Relaxed structures: Fm-3m Pd(110) on P4/mbm Nb3B2(110)

8 cells of Pd(110) on 3 of Nb3B2(110), with [1-12] along [1-11]; the film is strained by +3.4% and −2.7% in the plane and +0.0% along its normal. The learned potential PET-MAD placed the film on the substrate, for up to three pairs of terminations. DFT then relaxed up to 6 Å on each side of the interface, with the rest of the substrate held and the rest of the film rigid, and the same atoms of each slab alone.

The interface (B36Nb54Pd72), relaxed in r2SCAN+rVV10:
162
Lattice="3.289 8.761 0 -9.867 0 0 0 0 38.4" pbc="T T F"
Nb -6.578 4.365 6.779
Nb -3.289 4.365 6.779
Nb 0 4.365 6.779
Nb -4.934 6.494 7.412
Nb -1.645 6.494 7.412
Nb 1.644 6.494 7.412
B -6.577 2.279 8.093
B -3.288 2.279 8.093
B 0.001 2.279 8.093
Nb -8.22 0.73 8.757
Nb -4.931 0.73 8.757
Nb -1.642 0.73 8.757
B -6.579 5.634 8.842
B -3.29 5.634 8.842
B -0.001 5.634 8.842
B -6.579 7.468 8.838
B -3.29 7.468 8.838
B -0.001 7.468 8.838
Nb -8.22 3.777 8.907
Nb -4.931 3.777 8.907
Nb -1.642 3.777 8.907
B -6.577 2.168 9.824
B -3.288 2.168 9.824
B 0.001 2.168 9.824
Nb -4.933 6.563 10.405
Nb -1.644 6.563 10.405
Nb 1.645 6.563 10.405
Nb -6.577 0.004 10.97
Nb -3.288 0.004 10.97
Nb 0.001 0.004 10.97
Nb -6.578 4.384 11.05
Nb -3.289 4.384 11.05
Nb 0 4.384 11.05
Nb -8.223 2.178 11.655
Nb -4.934 2.178 11.655
Nb -1.645 2.178 11.655
B -6.578 6.571 12.278
B -3.289 6.571 12.278
B 0 6.571 12.278
B -6.578 1.265 13.203
B -3.289 1.265 13.203
B 0 1.265 13.203
B -6.578 3.115 13.203
B -3.289 3.115 13.203
B 0 3.115 13.203
Nb -4.934 5.006 13.203
Nb -1.644 5.006 13.203
Nb 1.645 5.006 13.203
Nb -4.933 8.136 13.203
Nb -1.644 8.136 13.203
Nb 1.645 8.136 13.203
B -6.575 6.576 14.119
B -3.293 6.575 14.12
B 0.001 6.58 14.115
Nb -8.225 2.192 14.766
Nb -4.934 2.189 14.764
Nb -1.642 2.194 14.76
Nb -3.283 0.004 15.4
Nb -6.579 4.375 15.407
Nb -3.297 4.379 15.404
Nb 0.013 4.386 15.397
Nb -3.301 8.759 15.399
Nb 3.283 8.758 15.4
Nb -4.943 6.564 16.01
Nb -1.645 6.579 15.976
Nb 1.656 6.562 15.98
B -6.607 2.178 16.639
B 0.009 2.196 16.641
B -3.283 2.189 16.668
Nb -4.953 0.677 17.545
B -6.57 7.462 17.547
B -3.3 7.473 17.542
B 0.033 7.473 17.506
Nb -8.27 0.605 17.585
Nb -1.62 0.612 17.623
Nb -8.204 3.788 17.637
Nb -4.936 3.772 17.615
Nb -1.634 3.815 17.556
B -3.319 5.641 17.611
B 0.023 5.615 17.584
B -6.571 5.667 17.564
B -6.628 2.187 18.405
B 0 2.26 18.406
B -3.289 2.263 18.479
Nb -1.605 6.554 18.931
Nb 1.648 6.599 19.035
Nb -4.973 6.626 19.129
Pd -3.231 8.746 19.607
Pd -0.2 8.694 19.592
Pd -1.593 2.218 19.879
Nb -3.244 4.469 19.856
Pd -8.382 2.029 19.999
Nb 0.028 4.328 20.025
Nb -6.222 3.712 20.185
Pd -4.076 2.232 20.857
Pd 2.08 8.517 20.85
Pd -6.782 6.095 21.102
Pd -2.306 6.827 21.248
Pd -5.168 8.326 21.57
Pd 0.462 6.227 21.672
Pd -6.35 1.495 21.79
Pd -4.405 5.678 21.952
Pd -0.311 1.875 22.12
Pd -7.827 3.851 22.109
Pd -2.166 3.947 22.089
Pd -0.722 8.612 22.218
Pd -5.096 3.537 23.17
Pd 1.798 8.26 23.444
Pd -3.025 1.81 23.493
Pd -3.229 8.155 23.522
Pd -6.572 5.983 23.607
Pd -1.545 6.11 23.626
Pd -8.141 1.596 23.664
Pd 0.011 3.977 23.655
Pd -5.643 1.622 24.85
Pd -4.117 5.937 24.768
Pd -5.681 8.175 24.841
Pd -0.733 1.661 24.902
Pd -7.308 3.819 24.905
Pd -2.443 3.889 24.911
Pd 0.918 6.099 24.875
Pd -0.686 8.29 24.883
Pd -8.143 1.656 26.278
Pd -3.21 1.656 26.278
Pd -4.854 3.846 26.278
Pd 0.079 3.846 26.278
Pd -6.499 6.036 26.278
Pd -1.565 6.036 26.278
Pd -3.21 8.226 26.278
Pd 1.724 8.226 26.278
Pd -5.676 1.657 27.621
Pd -0.743 1.657 27.621
Pd -7.321 3.848 27.621
Pd -2.387 3.848 27.621
Pd -4.032 6.038 27.621
Pd 0.902 6.038 27.621
Pd -5.676 8.228 27.621
Pd -0.743 8.228 27.621
Pd -8.14 1.656 28.989
Pd -3.206 1.656 28.989
Pd -4.851 3.846 28.989
Pd 0.083 3.846 28.989
Pd -6.495 6.036 28.989
Pd -1.562 6.036 28.989
Pd -3.206 8.227 28.989
Pd 1.727 8.227 28.989
Pd -5.672 1.655 30.397
Pd -0.738 1.655 30.397
Pd -7.316 3.846 30.397
Pd -2.382 3.846 30.397
Pd -4.027 6.036 30.397
Pd 0.907 6.036 30.397
Pd -5.671 8.226 30.397
Pd -0.738 8.226 30.397
Pd -8.139 1.656 31.663
Pd -3.205 1.656 31.663
Pd -4.85 3.847 31.663
Pd 0.084 3.847 31.663
Pd -6.494 6.037 31.663
Pd -1.561 6.037 31.663
Pd -3.205 8.227 31.663
Pd 1.728 8.227 31.663

The strained slab of Fm-3m Pd(110) alone (Pd72), relaxed in r2SCAN+rVV10:
72
Lattice="3.289 8.761 0 -9.867 0 0 0 0 24" pbc="T T F"
Pd -8.16 1.628 6.609
Pd -3.227 1.628 6.609
Pd -4.871 3.818 6.609
Pd 0.062 3.818 6.609
Pd -6.516 6.008 6.609
Pd -1.582 6.008 6.609
Pd -3.227 8.199 6.609
Pd 1.707 8.199 6.609
Pd -5.694 1.628 7.849
Pd -0.76 1.628 7.849
Pd -7.338 3.818 7.849
Pd -2.405 3.818 7.849
Pd -4.049 6.008 7.849
Pd 0.884 6.008 7.849
Pd -5.694 8.199 7.849
Pd -0.76 8.199 7.849
Pd -8.161 1.627 9.275
Pd -3.228 1.627 9.275
Pd -4.872 3.818 9.275
Pd 0.061 3.818 9.275
Pd -6.517 6.008 9.275
Pd -1.583 6.008 9.275
Pd -3.228 8.198 9.275
Pd 1.706 8.198 9.275
Pd -5.695 1.627 10.633
Pd -0.761 1.627 10.633
Pd -7.339 3.817 10.633
Pd -2.406 3.817 10.633
Pd -4.05 6.008 10.633
Pd 0.883 6.008 10.633
Pd -5.695 8.198 10.633
Pd -0.761 8.198 10.633
Pd -8.161 1.627 12.007
Pd -3.228 1.627 12.007
Pd -4.872 3.817 12.007
Pd 0.061 3.817 12.007
Pd -6.517 6.008 12.007
Pd -1.583 6.008 12.007
Pd -3.228 8.198 12.007
Pd 1.706 8.198 12.007
Pd -5.695 1.629 13.35
Pd -0.761 1.629 13.35
Pd -7.339 3.819 13.35
Pd -2.405 3.819 13.35
Pd -4.05 6.009 13.35
Pd 0.884 6.009 13.35
Pd -5.694 8.2 13.35
Pd -0.761 8.2 13.35
Pd -8.158 1.627 14.718
Pd -3.224 1.627 14.718
Pd -4.869 3.817 14.718
Pd 0.065 3.817 14.718
Pd -6.513 6.008 14.718
Pd -1.58 6.008 14.718
Pd -3.224 8.198 14.718
Pd 1.709 8.198 14.718
Pd -5.69 1.627 16.126
Pd -0.756 1.627 16.126
Pd -7.334 3.817 16.126
Pd -2.401 3.817 16.126
Pd -4.045 6.007 16.126
Pd 0.888 6.007 16.126
Pd -5.69 8.197 16.126
Pd -0.756 8.197 16.126
Pd -8.157 1.628 17.392
Pd -3.224 1.628 17.392
Pd -4.868 3.818 17.392
Pd 0.066 3.818 17.392
Pd -6.513 6.008 17.392
Pd -1.579 6.008 17.392
Pd -3.224 8.198 17.392
Pd 1.71 8.198 17.392

The interface (B36Nb54Pd72), relaxed in r2SCAN+rVV10:
162
Lattice="3.289 8.761 0 -9.867 0 0 0 0 38.4" pbc="T T F"
B -6.575 2.192 6.891
B -3.286 2.192 6.891
B 0.003 2.192 6.891
Nb -8.219 0.683 7.516
Nb -4.93 0.683 7.516
Nb -1.641 0.683 7.516
Nb -8.221 3.697 7.516
Nb -4.932 3.697 7.516
Nb -1.643 3.697 7.516
B -6.577 5.697 7.732
B -3.288 5.697 7.732
B 0.001 5.697 7.732
B -6.577 7.45 7.733
B -3.288 7.45 7.733
B 0.001 7.45 7.733
B -6.578 2.19 8.59
B -3.289 2.19 8.59
B 0 2.19 8.59
Nb -4.932 6.57 9.116
Nb -1.643 6.57 9.116
Nb 1.646 6.57 9.116
Nb -6.577 0.019 9.734
Nb -3.288 0.019 9.734
Nb 0.002 0.019 9.734
Nb -6.577 4.362 9.734
Nb -3.288 4.362 9.734
Nb 0.001 4.362 9.734
Nb -8.222 2.191 10.374
Nb -4.933 2.191 10.374
Nb -1.644 2.191 10.374
B -6.578 6.571 11.034
B -3.289 6.571 11.034
B 0 6.571 11.034
B -6.578 1.265 11.944
B -3.289 1.265 11.944
B 0 1.265 11.944
B -6.578 3.115 11.944
B -3.289 3.115 11.944
B 0 3.115 11.944
Nb -4.934 5.006 11.944
Nb -1.644 5.006 11.944
Nb 1.645 5.006 11.944
Nb -4.933 8.136 11.944
Nb -1.644 8.136 11.944
Nb 1.645 8.136 11.944
B -6.578 6.571 12.869
B -3.289 6.571 12.869
B 0 6.571 12.869
Nb -8.223 2.19 13.509
Nb -4.934 2.19 13.509
Nb -1.644 2.19 13.509
Nb -6.579 4.39 14.134
Nb -3.284 4.394 14.136
Nb 0 4.392 14.14
Nb -0.004 8.749 14.136
Nb -6.577 8.754 14.133
Nb -3.289 8.754 14.14
Nb -4.93 6.575 14.761
Nb -1.643 6.575 14.777
Nb 1.641 6.57 14.766
B -6.578 2.189 15.388
B -3.288 2.19 15.371
B 0 2.198 15.385
Nb -8.222 0.629 16.319
Nb -4.939 0.621 16.323
Nb -1.646 0.62 16.3
Nb -8.222 3.761 16.323
Nb -4.934 3.764 16.301
Nb -1.638 3.769 16.315
B -6.582 5.631 16.347
B -6.578 7.509 16.342
B -0.009 5.631 16.389
B -3.282 5.651 16.369
B -3.276 7.525 16.381
B 0.001 7.5 16.378
B -6.576 2.194 17.233
B -3.288 2.193 17.194
B -0.008 2.196 17.226
Nb -4.941 6.585 17.795
Nb 1.661 6.561 17.823
Nb -1.647 6.585 17.899
Nb -6.61 0.035 18.647
Nb -0.026 0.017 18.556
Nb -6.532 4.364 18.575
Nb -3.329 4.387 18.566
Nb -0.004 4.374 18.634
Nb 0.051 8.752 18.582
Nb -1.693 2.198 18.943
Nb -8.238 2.209 18.981
Nb -4.878 2.172 18.953
Pd -6.498 6.557 20.222
Pd 0.277 6.503 20.344
Pd -3.594 6.689 20.288
Pd -1.866 4.673 20.645
Pd -7.949 4.294 20.746
Pd -1.455 8.56 20.653
Pd -1.539 0.006 20.783
Pd -8.619 0.214 20.787
Pd -4.898 4.321 20.779
Pd -6.332 2.008 21.041
Pd -0.322 2.597 21.031
Pd -3.252 2.106 21.3
Pd -3.438 8.466 22.442
Pd -1.724 6.534 22.481
Pd 2.109 6.492 22.602
Pd -8.318 2.167 22.695
Pd 0.167 4.755 22.669
Pd -6.496 4.007 23.04
Pd -4.258 5.813 23.027
Pd 0.077 8.366 22.955
Pd -0.955 1.345 23.252
Pd -2.28 3.77 23.271
Pd -5.16 1.528 23.417
Pd -5.768 8.116 23.416
Pd -4.503 3.686 24.793
Pd -2.734 7.832 24.819
Pd -7.627 1.253 24.908
Pd -2.938 1.459 24.868
Pd 0.507 3.433 24.854
Pd -1.091 5.696 24.865
Pd -6.232 5.837 24.851
Pd 1.939 7.957 24.862
Pd -5.286 1.344 26.192
Pd -0.352 1.344 26.192
Pd -6.93 3.534 26.192
Pd -1.997 3.534 26.192
Pd -3.641 5.724 26.192
Pd 1.292 5.724 26.192
Pd -5.286 7.915 26.192
Pd -0.352 7.915 26.192
Pd -7.752 1.346 27.535
Pd -2.819 1.346 27.535
Pd -4.463 3.536 27.535
Pd 0.47 3.536 27.535
Pd -6.108 5.726 27.535
Pd -1.174 5.726 27.535
Pd -2.819 7.916 27.535
Pd 2.115 7.916 27.535
Pd -5.282 1.344 28.904
Pd -0.349 1.344 28.904
Pd -6.927 3.534 28.904
Pd -1.993 3.534 28.904
Pd -3.638 5.725 28.904
Pd 1.296 5.725 28.904
Pd -5.282 7.915 28.904
Pd -0.349 7.915 28.904
Pd -7.748 1.344 30.312
Pd -2.814 1.344 30.312
Pd -4.459 3.534 30.312
Pd 0.475 3.534 30.312
Pd -6.103 5.724 30.312
Pd -1.17 5.724 30.312
Pd -2.814 7.914 30.312
Pd 2.119 7.914 30.312
Pd -5.282 1.345 31.577
Pd -0.348 1.345 31.577
Pd -6.926 3.535 31.577
Pd -1.993 3.535 31.577
Pd -3.637 5.725 31.577
Pd 1.297 5.725 31.577
Pd -5.282 7.915 31.577
Pd -0.348 7.915 31.577

The interface (B36Nb54Pd72), relaxed in r2SCAN+rVV10:
162
Lattice="3.289 8.761 0 -9.867 0 0 0 0 38.4" pbc="T T F"
Nb -8.22 2.193 7.103
Nb -4.931 2.193 7.103
Nb -1.642 2.193 7.103
Nb -6.577 0.032 7.453
Nb -3.288 0.032 7.453
Nb 0.001 0.032 7.453
Nb -6.577 4.358 7.455
Nb -3.288 4.358 7.455
Nb 0.001 4.358 7.455
Nb -4.934 6.572 8.266
Nb -1.645 6.572 8.266
Nb 1.644 6.572 8.266
B -6.578 2.191 8.823
B -3.289 2.191 8.823
B 0 2.191 8.823
Nb -8.221 0.63 9.746
Nb -4.932 0.63 9.746
Nb -1.643 0.63 9.746
Nb -8.221 3.753 9.748
Nb -4.932 3.753 9.748
Nb -1.643 3.753 9.748
B -6.579 5.633 9.696
B -3.29 5.633 9.696
B -0.001 5.633 9.696
B -6.579 7.509 9.696
B -3.29 7.509 9.696
B -0.001 7.509 9.696
B -6.578 2.19 10.666
B -3.289 2.19 10.666
B 0 2.19 10.666
Nb -4.934 6.572 11.29
Nb -1.645 6.572 11.29
Nb 1.644 6.572 11.29
Nb -6.578 4.384 11.912
Nb -3.289 4.384 11.912
Nb 0 4.384 11.912
Nb -6.578 8.757 11.911
Nb -3.289 8.757 11.911
Nb 0 8.757 11.911
Nb -8.223 2.19 12.53
Nb -4.934 2.19 12.53
Nb -1.644 2.19 12.53
B -6.578 6.571 13.17
B -3.289 6.571 13.17
B 0 6.571 13.17
B -6.578 1.269 14.094
B -3.291 1.265 14.092
B 0.005 1.272 14.091
B -6.578 3.111 14.094
B -3.293 3.108 14.091
B 0.002 3.115 14.093
Nb -4.934 5.003 14.095
Nb -1.647 5.006 14.086
Nb 1.647 5.003 14.085
Nb -4.933 8.138 14.095
Nb -1.648 8.138 14.085
Nb 1.647 8.135 14.086
B -6.582 6.562 15.014
B -3.286 6.579 15.014
B 0 6.571 15.014
Nb -8.223 2.196 15.671
Nb -4.933 2.184 15.671
Nb -1.644 2.19 15.654
Nb -6.577 0.01 16.289
Nb -6.579 4.37 16.29
Nb -3.285 4.385 16.265
Nb 0.003 4.39 16.281
Nb -0.002 8.751 16.28
Nb 3.286 8.757 16.265
Nb -1.646 6.579 16.848
Nb 1.647 6.562 16.848
Nb -4.933 6.571 16.945
B -3.274 2.159 17.51
B -0.014 2.222 17.511
B -6.578 2.19 17.592
Nb -8.274 0.645 18.441
Nb -1.581 0.608 18.422
Nb -4.884 3.733 18.442
Nb -1.707 3.773 18.423
B -0.011 5.657 18.435
B 0.011 7.484 18.435
Nb -4.963 0.604 18.491
Nb -8.191 3.775 18.494
B -6.508 5.637 18.461
B -3.34 5.687 18.484
B -6.527 7.455 18.483
B -3.359 7.505 18.461
B -3.17 2.135 19.27
B -0.118 2.243 19.27
B -6.578 2.186 19.473
Pd 1.688 6.45 19.677
Pd -1.688 6.691 19.678
Pd -0.222 4.449 20.412
Pd 0.222 8.693 20.409
Pd -6.237 4.566 20.46
Pd -3.616 8.595 20.459
Pd -3.294 4.683 20.583
Pd -6.575 8.457 20.585
Pd -8.551 2.102 20.716
Pd -4.607 2.279 20.713
Pd -1.645 2.19 20.919
Pd -4.923 6.578 21.663
Pd 0.005 6.572 21.951
Pd -8.186 4.422 22.173
Pd -1.671 8.723 22.179
Pd -6.576 2.194 22.252
Pd -2.309 0.109 23.049
Pd -2.594 6.407 23
Pd -7.255 6.732 22.997
Pd -0.961 4.271 23.055
Pd 0.684 2.132 23.248
Pd -3.955 2.249 23.242
Pd -5.597 4.449 23.172
Pd -4.249 8.696 23.18
Pd -1.635 2.188 24.583
Pd -3.251 4.395 24.577
Pd -4.922 6.569 24.577
Pd 0.016 6.567 24.553
Pd 3.272 8.742 24.576
Pd -6.562 2.187 24.723
Pd -8.213 4.401 24.683
Pd -1.621 8.733 24.686
Pd -9.03 2.187 25.975
Pd -4.096 2.187 25.975
Pd -5.741 4.377 25.975
Pd -0.807 4.377 25.975
Pd -7.385 6.567 25.975
Pd -2.452 6.567 25.975
Pd -4.096 8.757 25.975
Pd 0.837 8.757 25.975
Pd -6.563 2.188 27.318
Pd -1.629 2.188 27.318
Pd -8.207 4.378 27.318
Pd -3.274 4.378 27.318
Pd -4.918 6.569 27.318
Pd 0.015 6.569 27.318
Pd -6.563 8.759 27.318
Pd -1.629 8.759 27.318
Pd -9.026 2.187 28.687
Pd -4.093 2.187 28.687
Pd -5.737 4.377 28.687
Pd -0.804 4.377 28.687
Pd -7.382 6.567 28.687
Pd -2.448 6.567 28.687
Pd -4.093 8.758 28.687
Pd 0.841 8.758 28.687
Pd -6.558 2.186 30.095
Pd -1.624 2.186 30.095
Pd -8.202 4.377 30.095
Pd -3.269 4.377 30.095
Pd -4.913 6.567 30.095
Pd 0.02 6.567 30.095
Pd -6.558 8.757 30.095
Pd -1.624 8.757 30.095
Pd -9.025 2.187 31.36
Pd -4.092 2.187 31.36
Pd -5.736 4.378 31.36
Pd -0.803 4.378 31.36
Pd -7.381 6.568 31.36
Pd -2.447 6.568 31.36
Pd -4.092 8.758 31.36
Pd 0.842 8.758 31.36
